Relaxed structures from a DFT study of gaseous Mo(OH)4; name: tetrahydroxomolybdenum

They can include metastable forms and fragments. An ion may have rearranged or come apart. Learned potentials proposed many of the starting structures.

The neutral form of Mo(OH)4 (4 H, 1 Mo and 4 O atoms, triplet), relaxed in ωB97X-D3(BJ):
9
pbc="F F F"
Mo -0.054 -0.526 -0.16
O -1.575 -1.128 0.775
H -2.026 -0.493 1.345
O -0.201 -0.147 -2.004
H -0.324 0.754 -2.317
O -0.17 1.249 0.604
H 0.502 1.888 0.349
O 1.655 -1.078 0.42
H 2.194 -0.519 0.989

The cation of Mo(OH)4 (4 H, 1 Mo and 4 O atoms, charge +1, doublet), relaxed in ωB97X-D3(BJ):
9
pbc="F F F"
Mo -0.073 -0.125 0.181
O -0.553 0.733 1.697
H -0.987 1.589 1.832
O -1.502 -0.302 -0.932
H -1.584 0.086 -1.818
O 1.054 0.921 -0.804
H 1.934 1.237 -0.545
O 0.686 -1.733 0.5
H 1.026 -2.407 -0.109

The anion of Mo(OH)4 (4 H, 1 Mo and 4 O atoms, charge -1, quartet), relaxed in ωB97X-D3(BJ):
9
pbc="F F F"
Mo -0.012 0.197 -0.199
O -0.106 1.017 1.569
H 0.806 1.185 1.839
O -2.047 -0.008 -0.505
H -2.576 0.46 0.144
O 0.14 -1.575 -1.002
H -0.761 -1.901 -1.112
O 2.009 0.626 -0.123
H 2.547 -0.001 -0.611
